Relaxed structures from a DFT study of C on Si's site next to S on O's site in SiO2 (P3221)

They can include metastable forms, forms that only their symmetry keeps from distorting, and reference structures, such as a clean host or a free molecule. Many lattices were held, and may come from another functional. Learned potentials proposed many of the starting structures, and made any amorphous part.

A supercell with the defect (1 C, 47 O, 1 S and 23 Si atoms, charge +1, net moment 1 μB), relaxed in r2SCAN:
72
Lattice="0 -8.5203 -5.416 0 8.5203 -5.416 9.8384 0 -5.416" pbc="T T T"
O 8.1 0.587 -13.809
O 8.833 3.039 -13.303
O 6.431 -1.288 -13.046
Si 9.71 4.226 -12.677
Si 9.692 -4.264 -12.606
Si 7.257 0.018 -12.554
O 8.694 5.345 -12.105
O 6.282 1.175 -11.984
O 8.791 -3.098 -11.939
O 3.296 -0.614 -11.425
O 8.217 -0.537 -11.376
O 5.475 3.631 -11.357
Si 8.689 6.458 -10.928
Si 3.789 -2.032 -10.834
Si 8.66 -1.974 -10.785
Si 6.149 2.256 -10.784
O 7.733 -5.976 -10.204
O 5.234 -1.82 -10.168
O 7.607 2.569 -10.171
O 2.728 2.328 -10.13
O 2.786 -2.543 -9.666
O 0.276 1.607 -9.733
O 7.779 5.959 -9.674
O 7.676 -2.495 -9.615
O 5.205 1.654 -9.619
Si 8.689 -6.583 -9.055
Si 1.278 -2.315 -9.145
Si 6.222 -2.23 -8.968
Si 3.761 1.916 -8.953
Si 8.636 2.058 -9.026
Si 6.375 6.264 -8.928
O 5.695 4.876 -8.475
O 8.162 0.655 -8.393
O 0.801 -3.629 -8.345
O 5.691 -3.561 -8.211
O 3.308 0.552 -8.175
O 1.188 -1.051 -8.129
O 3.705 -5.262 -7.897
O 6.26 -1.062 -7.858
O 3.848 3.108 -7.865
O 8.71 3.168 -7.854
Si 2.117 -0.065 -7.296
Si 4.791 4.276 -7.268
Si 4.683 -4.229 -7.167
Si 7.237 0.051 -7.218
O 1.406 -7.455 -6.655
O 3.668 -2.964 -6.652
O 6.331 1.222 -6.578
O 3.843 5.419 -6.631
O 1.3 1.078 -6.542
O 0.803 -4.957 -6.065
O 8.185 -0.65 -6.103
O 0.816 3.646 -6.086
O 5.773 3.733 -6.108
O 2.671 -1.073 -6.045
C 3.033 -2.276 -5.777
Si 1.297 -6.375 -5.447
Si 1.275 2.253 -5.418
Si 6.272 2.359 -5.433
O 0.366 6.594 -4.994
S 5.271 -1.086 -4.842
O 2.751 2.431 -4.802
O 2.645 -2.817 -4.674
O 0.283 -1.728 -4.727
O 0.256 1.824 -4.253
O 5.26 1.975 -4.231
Si 1.329 -2.321 -3.686
Si 3.783 2.093 -3.614
O 0.847 -3.675 -2.992
O 3.437 0.69 -2.903
O 1.733 -1.22 -2.615
Si 2.458 -0.009 -1.829

A supercell with the defect (1 C, 47 O, 1 S and 23 Si atoms, charge +1, net moment 1 μB), relaxed in HSE06:
72
Lattice="0 -8.5203 -5.416 0 8.5203 -5.416 9.8384 0 -5.416" pbc="T T T"
O 8.102 0.601 -13.802
O 8.864 3.046 -13.324
O 6.447 -1.284 -13.053
Si 9.729 4.226 -12.68
Si 9.696 -4.265 -12.602
Si 7.268 0.016 -12.553
O 8.705 5.328 -12.1
O 6.295 1.165 -11.973
O 8.802 -3.108 -11.92
O 3.303 -0.632 -11.434
O 8.23 -0.545 -11.385
O 5.474 3.615 -11.363
Si 8.676 6.442 -10.929
Si 3.78 -2.046 -10.83
Si 8.662 -1.976 -10.781
Si 6.141 2.245 -10.781
O 7.719 -5.968 -10.192
O 5.219 -1.839 -10.158
O 7.585 2.566 -10.15
O 2.706 2.322 -10.115
O 0.254 1.591 -9.761
O 2.768 -2.539 -9.669
O 7.748 5.948 -9.692
O 7.668 -2.485 -9.62
O 5.182 1.646 -9.634
Si 8.687 -6.579 -9.062
Si 1.267 -2.309 -9.14
Si 6.22 -2.223 -8.967
Si 3.75 1.914 -8.954
Si 8.629 2.064 -9.022
Si 6.363 6.275 -8.931
O 5.665 4.899 -8.479
O 8.172 0.666 -8.374
O 0.804 -3.614 -8.326
O 5.712 -3.547 -8.189
O 3.306 0.557 -8.167
O 1.188 -1.039 -8.135
O 3.718 -5.237 -7.911
O 6.259 -1.044 -7.875
O 3.852 3.107 -7.874
O 8.714 3.181 -7.862
Si 2.119 -0.067 -7.295
Si 4.787 4.274 -7.273
Si 4.698 -4.225 -7.165
Si 7.24 0.049 -7.217
O 1.422 -7.467 -6.654
O 3.693 -2.963 -6.636
O 6.34 1.213 -6.566
O 3.836 5.395 -6.612
O 1.31 1.067 -6.528
O 0.803 -4.975 -6.076
O 2.675 -1.088 -6.062
O 8.177 -0.673 -6.114
O 0.828 3.634 -6.096
O 5.785 3.724 -6.136
C 3.033 -2.283 -5.786
Si 1.291 -6.388 -5.452
Si 1.27 2.247 -5.415
Si 6.271 2.361 -5.439
O 0.342 6.587 -4.976
S 5.257 -1.065 -4.831
O 2.734 2.424 -4.781
O 2.638 -2.816 -4.691
O 0.277 -1.726 -4.714
O 0.236 1.829 -4.266
O 5.247 1.99 -4.249
Si 1.338 -2.312 -3.69
Si 3.784 2.106 -3.611
O 0.867 -3.654 -2.977
O 3.465 0.712 -2.879
O 1.767 -1.204 -2.644
Si 2.479 -0.008 -1.831

A supercell with the defect (1 C, 47 O, 1 S and 23 Si atoms, charge +1, net moment 1 μB), relaxed in PBEsol:
72
Lattice="0 -8.5203 -5.416 0 8.5203 -5.416 9.8384 0 -5.416" pbc="T T T"
O 8.093 0.572 -13.832
O 8.817 3.033 -13.283
O 6.386 -1.278 -13.066
Si 9.71 4.231 -12.681
Si 9.679 -4.27 -12.607
Si 7.237 0.023 -12.567
O 8.692 5.37 -12.126
O 8.759 -3.094 -11.965
O 6.261 1.194 -12.004
O 3.279 -0.593 -11.403
O 8.197 -0.53 -11.378
O 5.483 3.661 -11.337
Si 8.697 6.47 -10.927
Si 3.788 -2.022 -10.831
Si 8.659 -1.973 -10.794
Si 6.156 2.269 -10.785
O 7.75 -5.962 -10.219
O 5.251 -1.8 -10.183
O 7.631 2.58 -10.19
O 2.749 2.343 -10.148
O 0.296 1.601 -9.715
O 7.791 5.949 -9.667
O 2.804 -2.558 -9.646
O 7.693 -2.5 -9.598
O 5.228 1.654 -9.603
Si 8.693 -6.582 -9.055
Si 1.282 -2.326 -9.137
Si 6.222 -2.24 -8.969
Si 3.766 1.914 -8.955
Si 8.638 2.042 -9.027
Si 6.366 6.253 -8.944
O 5.692 4.854 -8.483
O 0.789 -3.662 -8.369
O 8.143 0.625 -8.416
O 5.683 -3.593 -8.242
O 3.315 0.532 -8.195
O 1.18 -1.077 -8.092
O 3.691 -5.285 -7.867
O 6.239 -1.091 -7.823
O 3.827 3.099 -7.846
O 8.693 3.138 -7.829
Si 2.124 -0.067 -7.288
Si 4.778 4.277 -7.261
Si 4.675 -4.224 -7.162
Si 7.224 0.047 -7.213
O 1.387 -7.432 -6.674
O 3.671 -2.942 -6.662
O 1.295 1.095 -6.558
O 6.307 1.229 -6.588
O 3.825 5.439 -6.648
O 8.186 -0.621 -6.079
O 0.815 3.669 -6.067
O 5.757 3.75 -6.079
O 0.798 -4.93 -6.043
O 2.699 -1.032 -6.01
C 3.109 -2.23 -5.738
Si 1.301 -6.361 -5.445
Si 1.281 2.262 -5.415
Si 6.271 2.362 -5.425
O 0.385 6.613 -4.998
S 5.267 -1.126 -4.905
O 0.303 -1.728 -4.762
O 2.772 2.446 -4.812
O 2.694 -2.796 -4.644
O 0.276 1.806 -4.235
O 5.279 1.946 -4.206
Si 1.337 -2.326 -3.696
Si 3.785 2.08 -3.605
O 0.853 -3.7 -3.018
O 3.428 0.654 -2.927
O 1.687 -1.231 -2.586
Si 2.437 -0.011 -1.826

A supercell with the defect (1 C, 47 O, 1 S and 23 Si atoms, charge +1, net moment 1 μB), relaxed in RPBE:
72
Lattice="0 -8.5203 -5.416 0 8.5203 -5.416 9.8384 0 -5.416" pbc="T T T"
O 8.09 0.554 -13.845
O 8.783 3.022 -13.257
O 6.375 -1.29 -13.046
Si 9.691 4.228 -12.674
Si 9.677 -4.269 -12.613
Si 7.229 0.022 -12.567
O 8.673 5.38 -12.13
O 8.753 -3.081 -11.984
O 6.246 1.203 -12.018
O 3.279 -0.569 -11.399
O 8.197 -0.512 -11.366
O 5.495 3.683 -11.331
Si 8.705 6.481 -10.923
Si 3.793 -2.008 -10.838
Si 8.657 -1.969 -10.797
Si 6.168 2.278 -10.789
O 7.762 -5.951 -10.227
O 5.262 -1.777 -10.195
O 2.767 2.346 -10.165
O 7.658 2.583 -10.211
O 0.311 1.608 -9.69
O 2.82 -2.562 -9.644
O 7.697 -2.52 -9.6
O 5.249 1.659 -9.594
O 7.815 5.946 -9.649
Si 1.29 -2.33 -9.143
Si 8.69 -6.585 -9.049
Si 6.222 -2.244 -8.974
Si 3.774 1.911 -8.957
Si 8.653 2.035 -9.032
Si 6.377 6.242 -8.935
O 5.703 4.833 -8.488
O 0.795 -3.679 -8.386
O 8.152 0.61 -8.429
O 5.673 -3.609 -8.265
O 3.328 0.515 -8.202
O 1.171 -1.084 -8.085
O 3.677 -5.305 -7.849
O 6.238 -1.1 -7.814
O 3.811 3.097 -7.838
O 8.684 3.132 -7.826
Si 2.124 -0.066 -7.291
Si 4.772 4.278 -7.261
Si 4.671 -4.231 -7.165
Si 7.226 0.05 -7.214
O 1.358 -7.428 -6.677
O 3.658 -2.935 -6.675
O 3.816 5.455 -6.666
O 1.289 1.108 -6.576
O 6.301 1.242 -6.6
O 8.198 -0.599 -6.068
O 0.807 3.685 -6.054
O 5.747 3.766 -6.06
O 0.798 -4.914 -6.034
O 2.697 -1.019 -5.989
C 3.096 -2.233 -5.737
Si 1.301 -6.354 -5.441
Si 1.291 2.27 -5.418
Si 6.274 2.368 -5.422
O 0.405 6.624 -5.014
S 5.284 -1.129 -4.89
O 0.303 -1.72 -4.759
O 2.796 2.463 -4.836
O 2.699 -2.808 -4.633
O 0.305 1.795 -4.221
O 5.294 1.94 -4.187
Si 1.325 -2.337 -3.685
Si 3.785 2.072 -3.608
O 0.837 -3.727 -3.03
O 3.398 0.635 -2.954
O 1.653 -1.25 -2.555
Si 2.415 -0.01 -1.826
